Relaxed structures from a DFT study of interstitial H near the interface of amorphous HfO2 on amorphous In3GaZn2O8

They can include metastable forms and reference structures, such as a clean host or a free molecule. Learned potentials proposed many of the starting structures, and made any amorphous part.

A periodic cell (Ga10HHf40In30O160Zn20, net moment 1 μB), relaxed in r2SCAN:
261
Lattice="11 0 0 0 11 0 0 0 26.6804" pbc="T T T"
O 4.356 5.8 0.308
In 1.727 9.262 0.26
O 5.08 10.944 0.465
Ga 0.817 4.076 0.72
O 3.485 8.276 0.717
In 9.603 1.837 0.947
O 10.482 5.383 0.891
Zn 4.979 1.752 1.087
O 0.418 7.762 1.094
Zn 6.904 7.333 1.312
O 7.023 5.311 1.377
O 7.391 9.647 1.487
O 8.854 7.342 1.586
In 9.615 9.384 1.785
O 0.529 2.624 1.898
O 1.947 5.037 1.942
O 0.69 10.188 1.89
Zn 5.757 4.038 2.038
In 4.848 9.493 1.961
In 1.797 0.952 2.076
In 3.647 6.517 2.086
Zn 7.216 0.42 2.288
In 8.859 5.257 2.348
O 3.513 2.129 2.417
Ga 0.74 6.432 2.364
O 9.225 0.391 2.469
O 6.369 2.225 2.483
O 9.083 3.198 2.772
O 5.438 7.59 2.765
O 3.118 10.392 2.935
Zn 3.005 3.792 3.287
O 4.613 4.963 3.327
O 2.111 7.32 3.275
O 5.767 10.684 3.545
O 10.553 5.845 3.642
H 7.142 8.402 3.625
In 1.54 9.228 3.724
Zn 4.232 0.858 3.822
O 10.29 9.076 3.887
Zn 7.629 2.491 3.955
In 10.953 3.405 3.982
O 0.679 1.274 4.222
O 7.925 5.736 4.276
In 9.919 0.129 4.515
In 5.684 6.413 4.592
O 7.378 8.308 4.566
In 9.389 7.329 4.685
O 1.849 3.892 4.802
O 7.981 0.749 4.947
In 6.589 10.061 5.379
O 3.492 1.33 5.483
O 3.821 6.875 5.643
O 7.026 3.158 5.702
O 9.782 3.713 5.658
O 1.841 9.216 5.78
Ga 8.091 4.696 5.88
In 1.526 1.244 6.208
In 2.574 5.243 6.219
O 6.345 5.614 6.362
O 4.735 9.691 6.367
O 10.672 0.073 6.509
Ga 3.358 8.421 6.54
O 9.818 7.997 6.575
Ga 4.223 0.407 6.915
Zn 5.485 3.585 6.895
In 7.637 1.467 6.975
Zn 0.307 9.197 6.978
O 7.494 10.361 7.212
O 5.562 1.553 7.402
O 3.826 4.257 7.505
O 8.805 5.335 7.49
O 0.985 5.578 7.458
In 10.57 4.008 7.688
O 2.696 0.321 7.897
O 0.856 2.301 7.924
Ga 9.125 7.074 7.976
O 9.086 2.351 8.1
Zn 6.331 6.09 8.193
O 2.879 8.079 8.295
In 10.323 0.592 8.563
O 6.325 4.095 8.789
O 7.515 7.582 8.768
O 0.495 9.764 8.861
Zn 1.468 6.74 8.974
In 7.023 9.7 9.112
O 10.414 7.04 9.297
Zn 5.413 1.317 9.422
Zn 2.129 1.948 9.356
In 2.635 9.81 9.514
In 4.302 4.47 9.572
O 4.962 10.387 9.599
O 7.283 1.207 9.695
O 9.055 10.041 9.739
In 8.011 3.382 9.759
O 10.049 4.26 9.816
O 5.266 6.433 9.841
O 3.985 2.449 9.884
O 2.635 5.653 10.238
Ga 10.513 8.811 10.265
O 10.438 1.213 10.52
O 2.315 0.464 10.739
O 1.347 8.03 10.714
Ga 9.802 5.923 10.796
In 7.004 7.08 11.019
In 3.742 7.221 11.087
In 8.531 0.577 11.25
O 1.656 2.971 11.199
O 8 5.271 11.172
O 6.644 9.111 11.186
O 9.165 7.673 11.344
In 10.607 3.044 11.593
O 3.539 9.172 11.624
Ga 5.144 10.141 11.575
O 8.492 2.702 11.768
Zn 0.769 0.395 11.85
In 3.562 1.929 11.933
O 4.06 4.087 12.086
In 2.031 4.802 12.117
O 10.812 9.703 12.083
O 5.438 0.904 12.234
O 10.871 5.255 12.193
O 5.378 6.783 12.542
In 1.353 8.364 12.796
Zn 8.059 4.225 12.906
O 8.081 10.717 13.05
In 9.135 8.81 13.111
O 10.82 1.519 13.155
O 2.573 6.599 13.213
Ga 4.988 5.117 13.257
O 2.61 1.002 13.571
O 5.216 9.869 13.687
O 6.402 4.11 13.795
O 10.716 7.524 13.891
O 1.234 3.94 13.97
Zn 5.871 8.057 13.985
O 7.724 7.701 14.065
Hf 6.369 0.434 14.218
Zn 3.386 10.377 14.335
O 9.205 4.613 14.417
Hf 10.986 5.609 14.389
Zn 9.78 0.726 14.672
Hf 1.185 2.043 14.69
O 2.246 8.781 14.693
O 4.321 5.302 14.999
O 5.205 1.941 15.091
Hf 3.147 6.993 15.348
O 8.085 0.445 15.404
O 0.484 10.951 15.381
Zn 8.296 6.715 15.56
O 10.432 2.433 15.665
O 4.904 7.984 15.675
Hf 5.821 3.905 15.767
O 1.499 5.923 15.85
O 2.468 2.384 16.227
O 5.864 10.776 16.184
O 10.009 5.966 16.268
O 3.123 10.731 16.291
O 7.487 2.814 16.377
Hf 9.261 3.873 16.429
O 6.954 5.46 16.379
Hf 1.371 9.746 16.659
Hf 4.348 1.215 16.846
O 7.652 7.954 17.041
Hf 5.824 8.947 17.199
Hf 7.799 0.929 17.323
O 4.659 3.42 17.346
O 2.527 7.835 17.303
O 10.817 8.301 17.373
O 0.152 4.118 17.593
Hf 0.659 6.431 17.668
O 9.494 10.691 17.656
Hf 2.035 3.325 17.91
O 9.254 2.086 18.243
O 8.632 4.652 18.219
O 5.952 1.287 18.317
Hf 7.084 6.028 18.343
Hf 9.053 8.816 18.325
O 5.317 7.395 18.425
O 4.501 9.908 18.526
O 7.239 10.036 18.521
O 1.305 10.673 18.472
O 3.373 1.887 18.677
O 2.204 5.189 18.725
O 0.909 2.139 19.119
Hf 10.501 0.567 19.222
O 5.984 4.827 19.346
Hf 3.599 8.147 19.336
Hf 5.244 3.008 19.437
Hf 10.065 3.677 19.426
O 10.69 5.869 19.506
O 8.362 7.193 19.48
O 1.481 7.714 19.73
O 10.015 9.488 19.997
Hf 5.92 10.712 20.036
Hf 2.518 0.671 20.084
O 6.837 2.453 20.498
Hf 1.537 5.776 20.642
O 4.534 1.048 20.726
O 9.841 1.936 20.695
O 8.736 4.5 20.734
O 3.627 6.602 20.664
O 2.735 9.698 20.718
O 5.119 9.055 20.914
O 0.655 0.18 21.002
O 0.501 3.987 21.036
O 4.286 3.696 21.138
Hf 9.308 6.348 21.13
Hf 0.714 9.073 21.181
O 7.36 10.69 21.381
O 2.313 1.921 21.717
O 0.111 6.97 21.886
Hf 7.499 3.493 21.985
Hf 0.326 2.136 22.076
O 8.038 7.618 22.07
Hf 4.403 5.492 22.21
O 6.418 5.212 22.36
O 2.269 5.624 22.538
Hf 4.162 2.154 22.648
Hf 3.917 9.126 22.561
Hf 8.231 9.53 22.637
O 1.973 8.548 22.803
O 10.246 9.395 22.786
O 4.184 0.027 23.098
O 8.856 5.373 23.085
O 6.209 2.36 23.248
O 8.938 2.601 23.234
O 4.822 7.367 23.264
O 4.068 4.053 23.639
O 0.631 0.664 23.727
O 0.466 3.242 23.804
Hf 7.255 6.606 23.773
Hf 1.352 6.863 23.816
O 7.283 8.668 24.238
O 8.643 10.913 24.225
Hf 9.758 4.179 24.505
Hf 7.568 1.674 24.632
O 3.261 1.85 24.575
Hf 10.526 10.239 24.686
O 3.73 9.182 24.828
O 6.14 0.198 24.896
O 10.921 5.904 24.888
O 5.755 5.786 24.971
O 2.807 6.283 25.046
Hf 4.123 0.096 25.23
O 0.588 8.492 25.23
Hf 1.195 1.873 25.281
O 8.05 3.489 25.439
O 8.374 6.291 25.495
Hf 3.858 4.34 25.609
Hf 4.489 7.387 25.562
Hf 7.278 9.899 26.071
O 10.847 0.556 26.198
O 10.594 3.107 26.172
Zn 6.867 4.759 26.223
O 9.283 9.148 26.212
O 2.159 3.525 26.256
Hf 10.029 7.109 26.341
O 2.391 0.306 26.479
O 6.053 8.281 26.515
O 7.937 0.952 26.605
O 5.247 3.287 26.631

A periodic cell (Ga10HHf40In30O160Zn20, charge -1), relaxed in r2SCAN:
261
Lattice="11 0 0 0 11 0 0 0 26.6804" pbc="T T T"
O 4.372 5.703 0.295
In 1.776 9.24 0.269
O 5.096 10.992 0.513
O 3.523 8.242 0.7
Ga 0.867 4.06 0.753
O 10.556 5.384 0.907
In 9.652 1.805 0.95
Zn 5.156 1.864 1.104
O 0.456 7.766 1.118
Zn 6.97 7.325 1.332
O 7.053 5.236 1.4
O 8.907 7.331 1.547
O 7.443 9.674 1.478
In 9.673 9.367 1.806
O 0.621 2.579 1.904
O 0.767 10.191 1.901
In 1.934 0.933 1.98
O 1.978 5.018 2.006
In 4.945 9.479 1.972
In 3.714 6.474 2.082
In 8.925 5.256 2.324
O 3.61 2.157 2.428
Ga 0.796 6.45 2.402
Zn 7.289 0.362 2.454
O 9.294 0.37 2.483
O 6.472 2.274 2.531
Zn 6.012 4.149 2.586
O 5.484 7.536 2.599
O 9.187 3.18 2.732
O 3.188 10.394 2.933
Zn 3.061 3.793 3.336
O 2.188 7.33 3.28
O 4.611 5.036 3.501
O 5.811 10.695 3.594
O 10.574 5.886 3.661
Zn 4.288 0.864 3.828
In 1.638 9.237 3.767
O 10.402 9.064 3.897
Zn 7.822 2.441 3.975
In 10.995 3.344 3.971
O 7.888 5.578 4.172
O 0.687 1.249 4.263
In 9.965 0.064 4.552
In 5.742 6.727 4.68
In 9.379 7.338 4.686
O 1.861 3.805 4.849
O 7.51 8.107 4.8
H 5.047 8.453 4.839
O 8.037 0.679 4.906
In 6.487 9.754 5.395
O 3.512 1.298 5.485
O 9.759 3.647 5.616
O 7.022 3.089 5.654
Ga 8.04 4.667 5.8
O 1.937 9.226 5.845
O 3.738 6.773 5.92
In 1.536 1.326 6.217
In 2.539 5.154 6.303
O 6.287 5.516 6.304
O 10.716 0.059 6.546
O 9.994 7.943 6.576
Ga 3.414 8.397 6.668
O 4.74 9.719 6.739
Zn 5.482 3.595 6.844
In 7.606 1.399 6.886
Ga 4.226 0.464 6.97
Zn 0.376 9.206 7.003
O 7.462 10.331 7.178
O 8.77 5.369 7.387
O 5.574 1.591 7.451
O 3.775 4.079 7.533
O 0.931 5.511 7.507
In 10.469 3.987 7.669
O 2.667 0.469 7.927
O 0.797 2.333 7.93
Ga 9.117 7.106 7.913
O 9.015 2.298 8.078
Zn 6.429 6.046 8.118
O 2.911 8.097 8.496
In 10.302 0.586 8.569
O 7.513 7.6 8.715
O 6.346 4.073 8.779
O 0.519 9.761 8.909
Zn 1.346 6.683 9.002
In 6.996 9.725 9.092
O 10.341 7.024 9.29
Zn 2.088 2.063 9.379
Zn 5.409 1.339 9.456
In 4.338 4.444 9.549
In 2.63 9.982 9.481
O 4.888 10.428 9.643
O 5.306 6.404 9.73
O 9.054 10.028 9.73
O 7.263 1.139 9.752
In 7.984 3.314 9.774
O 9.971 4.246 9.801
O 3.98 2.454 9.936
O 2.66 5.633 10.177
Ga 10.493 8.783 10.283
O 10.417 1.232 10.52
In 3.705 7.382 10.609
O 2.273 0.537 10.778
Ga 9.742 5.916 10.79
O 1.233 7.864 10.772
In 6.953 7.074 11.022
O 6.561 9.097 11.125
O 1.618 3.031 11.172
O 7.947 5.268 11.179
In 8.549 0.55 11.279
O 9.109 7.671 11.343
In 10.585 3.061 11.627
O 3.447 9.153 11.589
Ga 5.079 10.137 11.595
O 8.469 2.69 11.794
Zn 0.729 0.388 11.866
In 3.533 1.961 11.97
O 4.015 4.094 12.109
In 2.018 4.867 12.069
O 10.794 9.69 12.074
O 10.835 5.256 12.17
O 5.398 0.905 12.257
O 5.23 6.822 12.452
In 1.353 8.345 12.799
Zn 8.072 4.248 12.921
O 8.03 10.662 13.043
In 9.107 8.782 13.123
O 10.78 1.502 13.166
Ga 4.964 5.165 13.22
O 2.231 6.48 13.446
O 2.588 1.002 13.588
O 5.164 9.851 13.653
O 6.39 4.171 13.766
O 1.196 3.9 13.931
O 10.667 7.566 13.932
Zn 5.791 8.022 13.942
O 7.651 7.66 14.02
Hf 6.338 0.418 14.207
O 9.251 4.637 14.402
Hf 0.066 5.649 14.384
Zn 3.36 10.377 14.359
Zn 9.77 0.714 14.71
Hf 1.164 2.047 14.693
O 2.24 8.78 14.702
O 4.321 5.328 14.98
O 5.212 1.958 15.072
O 8.057 0.448 15.396
Hf 3.102 6.969 15.382
O 0.464 10.936 15.384
Zn 8.305 6.724 15.525
O 10.416 2.419 15.69
Hf 5.825 3.927 15.737
O 4.873 7.983 15.665
O 1.517 5.832 15.948
O 5.814 10.766 16.148
O 2.46 2.409 16.216
O 10.027 5.991 16.257
O 3.095 10.758 16.304
O 7.497 2.835 16.355
Hf 9.27 3.905 16.407
O 6.965 5.471 16.362
Hf 1.357 9.747 16.669
Hf 4.337 1.244 16.826
O 7.65 7.965 17.02
Hf 5.809 8.943 17.175
Hf 7.795 0.954 17.318
O 4.672 3.433 17.321
O 2.496 7.842 17.307
O 10.802 8.314 17.384
O 0.123 4.116 17.607
Hf 0.639 6.444 17.696
O 9.486 10.706 17.653
Hf 2.009 3.34 17.904
O 8.63 4.664 18.204
O 5.943 1.295 18.291
O 9.225 2.086 18.274
Hf 7.088 6.037 18.329
Hf 9.035 8.831 18.324
O 5.312 7.399 18.412
O 4.498 9.905 18.517
O 7.226 10.05 18.501
O 1.29 10.681 18.477
O 3.363 1.91 18.664
O 2.193 5.182 18.745
O 0.893 2.145 19.118
Hf 10.484 0.572 19.234
O 5.984 4.839 19.33
Hf 5.245 3.021 19.422
Hf 10.047 3.683 19.432
Hf 3.605 8.157 19.355
O 10.683 5.874 19.515
O 8.358 7.203 19.473
O 1.485 7.718 19.738
O 10.01 9.498 19.998
Hf 5.91 10.709 20.025
Hf 2.506 0.684 20.074
O 6.835 2.454 20.482
O 4.525 1.047 20.708
O 9.829 1.946 20.713
O 8.714 4.517 20.722
Hf 1.538 5.778 20.653
O 3.637 6.599 20.657
O 2.73 9.715 20.72
O 5.103 9.05 20.904
O 0.647 0.19 21.004
O 0.487 3.996 21.044
O 4.296 3.701 21.121
Hf 9.308 6.356 21.138
Hf 0.717 9.081 21.188
O 7.344 10.67 21.374
O 2.309 1.932 21.705
O 0.118 6.982 21.885
Hf 7.504 3.481 21.983
Hf 0.323 2.146 22.085
O 8.044 7.623 22.074
Hf 4.427 5.502 22.202
O 6.438 5.206 22.373
O 2.284 5.633 22.535
Hf 4.165 2.15 22.633
Hf 3.93 9.138 22.585
Hf 8.24 9.536 22.646
O 1.988 8.565 22.81
O 10.256 9.396 22.791
O 4.215 0.038 23.104
O 8.891 5.38 23.077
O 6.209 2.352 23.23
O 8.933 2.617 23.254
O 4.832 7.371 23.268
O 4.064 4.054 23.602
O 0.629 0.671 23.722
O 0.465 3.249 23.814
Hf 7.296 6.598 23.808
Hf 1.38 6.869 23.825
O 7.331 8.661 24.248
O 8.658 10.93 24.227
O 3.239 1.845 24.547
Hf 9.754 4.207 24.536
Hf 7.557 1.701 24.659
Hf 10.537 10.242 24.691
O 3.782 9.203 24.848
O 6.167 0.186 24.91
O 10.97 5.898 24.9
O 5.799 5.782 24.986
O 2.834 6.3 25.036
O 0.62 8.496 25.238
Hf 4.162 0.125 25.261
Hf 1.2 1.887 25.269
O 8.062 3.518 25.452
O 8.448 6.282 25.485
Hf 3.888 4.28 25.576
Hf 4.52 7.373 25.582
Hf 7.319 9.909 26.089
O 10.88 0.555 26.2
O 10.619 3.113 26.195
O 9.327 9.156 26.219
O 5.313 3.087 26.307
O 2.192 3.505 26.277
Zn 6.746 4.626 26.301
Hf 10.076 7.113 26.346
O 2.421 0.312 26.497
O 6.1 8.282 26.503
O 7.978 0.973 26.601

A periodic cell (Ga10HHf40In30O160Zn20, charge -1), relaxed in r2SCAN:
261
Lattice="11 0 0 0 11 0 0 0 26.6804" pbc="T T T"
O 4.37 5.687 0.258
In 1.751 9.335 0.437
O 4.964 0.071 0.471
O 3.506 8.248 0.659
Ga 0.834 4.113 0.752
In 9.645 1.825 0.93
O 10.509 5.42 0.879
Zn 4.897 1.912 1.067
O 0.418 7.818 1.168
Zn 6.919 7.265 1.266
O 7.016 5.212 1.378
O 7.363 9.705 1.408
O 8.839 7.342 1.513
In 9.597 9.418 1.786
In 5.031 9.467 1.825
O 0.54 10.38 1.775
O 0.525 2.699 1.972
O 1.923 5.099 1.997
In 3.688 6.486 2.005
Zn 7.199 0.467 2.208
In 8.894 5.29 2.293
In 1.678 0.963 2.391
O 3.434 2.19 2.449
O 9.167 0.476 2.487
Zn 5.933 4.126 2.493
Ga 0.761 6.559 2.479
O 6.232 2.23 2.603
O 5.476 7.522 2.62
O 3.155 10.423 2.712
O 9.057 3.228 2.758
Zn 2.962 3.873 3.301
O 2.227 7.311 3.313
O 4.571 5.035 3.473
O 5.829 10.664 3.534
Zn 4.393 0.946 3.681
O 10.527 5.895 3.67
O 9.944 9.076 3.843
Zn 7.737 2.37 3.941
In 10.91 3.49 3.98
O 7.874 5.646 4.194
In 2.764 9.054 4.204
O 0.605 1.339 4.286
In 9.941 0.038 4.51
H 4.484 8.696 4.506
In 5.655 6.625 4.663
In 9.146 7.375 4.671
O 1.835 3.824 4.874
O 8.015 0.676 4.968
O 7.178 8.028 5.082
O 3.422 0.924 5.346
In 6.605 9.926 5.368
O 7.019 3.08 5.636
O 9.746 3.708 5.661
Ga 8.022 4.662 5.806
O 3.826 6.77 5.962
O 2.039 9.072 6.12
In 1.528 1.306 6.222
In 2.541 5.159 6.318
O 6.248 5.448 6.312
O 10.748 0.02 6.511
O 9.898 7.936 6.535
Zn 5.465 3.577 6.839
O 4.881 9.61 6.762
Ga 4.211 0.332 6.919
In 7.598 1.447 6.937
Ga 3.555 8.3 6.929
Zn 0.323 9.145 6.979
O 7.534 10.375 7.22
O 5.512 1.541 7.353
O 8.712 5.357 7.432
O 3.752 4.054 7.536
O 0.953 5.544 7.538
In 10.479 4.007 7.687
O 2.687 0.431 7.918
O 0.81 2.332 7.915
Ga 9.086 7.102 7.912
O 9.049 2.306 8.09
Zn 6.453 5.998 8.121
In 10.29 0.548 8.548
O 7.488 7.589 8.729
O 3.013 8.042 8.676
O 6.33 4.007 8.762
O 0.51 9.728 8.896
Zn 1.342 6.659 9.09
In 6.971 9.706 9.075
O 10.317 7.02 9.279
Zn 5.384 1.329 9.386
Zn 2.081 2.055 9.374
In 2.605 9.965 9.52
In 4.333 4.426 9.559
O 4.874 10.427 9.634
O 7.244 1.161 9.71
O 5.33 6.346 9.744
O 9.038 10.016 9.732
In 7.989 3.322 9.775
O 9.989 4.247 9.803
O 3.97 2.437 9.923
O 2.675 5.631 10.222
Ga 10.474 8.776 10.288
O 10.407 1.22 10.498
In 3.771 7.342 10.704
O 2.253 0.54 10.776
Ga 9.751 5.915 10.795
O 1.18 7.853 10.785
In 6.975 7.066 11.013
O 6.527 9.076 11.105
In 8.523 0.55 11.249
O 1.619 3.026 11.165
O 7.958 5.253 11.168
O 9.104 7.666 11.351
In 10.586 3.05 11.615
O 3.427 9.152 11.595
Ga 5.068 10.14 11.589
O 8.468 2.68 11.783
Zn 0.71 0.388 11.865
In 3.535 1.951 11.962
O 4.025 4.078 12.106
In 2.021 4.846 12.094
O 10.784 9.694 12.082
O 5.398 0.903 12.244
O 10.835 5.247 12.173
O 5.235 6.813 12.45
In 1.345 8.346 12.802
Zn 8.081 4.236 12.918
O 8.01 10.658 13.013
In 9.105 8.791 13.129
O 10.779 1.513 13.159
Ga 4.967 5.151 13.22
O 2.256 6.489 13.43
O 2.588 0.998 13.578
O 5.162 9.849 13.637
O 6.399 4.17 13.76
O 1.203 3.901 13.937
O 10.663 7.562 13.93
Zn 5.798 8.027 13.94
O 7.652 7.647 14.002
Hf 6.338 0.418 14.196
O 9.253 4.629 14.398
Hf 0.061 5.648 14.385
Zn 3.361 10.373 14.351
Zn 9.773 0.723 14.705
Hf 1.17 2.041 14.693
O 2.238 8.779 14.698
O 4.323 5.324 14.973
O 5.213 1.958 15.06
O 8.061 0.44 15.376
Hf 3.107 6.972 15.375
O 0.47 10.938 15.364
Zn 8.303 6.721 15.519
O 10.422 2.414 15.686
Hf 5.831 3.923 15.733
O 4.878 7.984 15.654
O 1.518 5.843 15.936
O 5.816 10.763 16.129
O 2.468 2.414 16.206
O 10.025 5.989 16.249
O 7.503 2.831 16.338
O 3.095 10.76 16.29
Hf 9.274 3.902 16.404
O 6.964 5.472 16.354
Hf 1.355 9.75 16.66
Hf 4.34 1.239 16.819
O 7.657 7.969 17.003
Hf 5.817 8.945 17.166
Hf 7.803 0.952 17.304
O 4.678 3.433 17.313
O 2.507 7.85 17.299
O 10.807 8.316 17.368
O 0.128 4.118 17.594
O 9.496 10.709 17.635
Hf 0.643 6.445 17.692
Hf 2.015 3.344 17.896
O 8.632 4.664 18.191
O 5.953 1.296 18.272
O 9.227 2.087 18.261
Hf 7.091 6.039 18.322
Hf 9.041 8.834 18.311
O 5.318 7.404 18.397
O 4.508 9.915 18.497
O 7.234 10.053 18.485
O 1.293 10.686 18.46
O 3.367 1.907 18.647
O 2.193 5.188 18.728
O 0.897 2.149 19.105
Hf 10.489 0.575 19.224
O 5.987 4.843 19.324
Hf 3.599 8.166 19.327
Hf 5.253 3.02 19.41
Hf 10.055 3.684 19.425
O 10.683 5.876 19.5
O 8.363 7.206 19.458
O 1.477 7.721 19.717
O 10.011 9.505 19.982
Hf 5.92 10.715 20.014
Hf 2.512 0.691 20.066
O 6.84 2.451 20.473
Hf 1.54 5.784 20.646
O 3.635 6.606 20.617
O 4.534 1.055 20.686
O 9.835 1.95 20.703
O 8.713 4.515 20.699
O 2.733 9.714 20.692
O 5.115 9.062 20.887
O 0.653 0.192 20.987
O 0.489 4.006 21.032
O 4.285 3.703 21.087
Hf 9.317 6.351 21.123
Hf 0.718 9.086 21.172
O 7.362 10.672 21.358
O 2.31 1.944 21.687
O 0.121 6.988 21.873
Hf 7.524 3.472 21.975
Hf 0.325 2.145 22.088
O 8.064 7.622 22.059
Hf 4.439 5.516 22.158
O 6.451 5.195 22.352
O 2.295 5.664 22.518
Hf 4.168 2.176 22.612
Hf 3.929 9.142 22.562
Hf 8.248 9.537 22.635
O 1.982 8.585 22.797
O 10.26 9.404 22.776
O 4.167 0.065 23.061
O 8.905 5.362 23.052
O 6.215 2.353 23.22
O 8.943 2.6 23.248
O 4.818 7.346 23.217
O 4.081 4.085 23.565
O 0.634 0.68 23.687
O 0.467 3.257 23.808
Hf 7.318 6.58 23.782
Hf 1.371 6.89 23.822
O 7.307 8.642 24.221
O 8.655 10.9 24.236
O 3.275 1.924 24.543
Hf 9.764 4.209 24.536
Hf 7.559 1.688 24.646
Hf 10.579 10.236 24.684
O 3.865 9.182 24.757
O 6.166 0.175 24.88
O 10.976 5.899 24.888
O 5.819 5.807 24.965
O 2.827 6.279 25.021
Hf 4.12 0.125 25.199
Hf 1.195 1.873 25.274
O 0.615 8.482 25.258
O 8.052 3.515 25.433
Hf 3.832 4.266 25.534
O 8.466 6.297 25.454
Hf 4.51 7.364 25.515
Hf 7.333 9.888 26.005
O 10.767 0.634 26.12
O 2.307 0.202 26.21
O 10.618 3.151 26.204
O 9.32 9.165 26.201
O 5.277 3.129 26.328
O 2.171 3.496 26.311
Zn 6.717 4.61 26.263
Hf 10.092 7.131 26.342
O 6.056 8.301 26.502
O 7.922 0.985 26.617
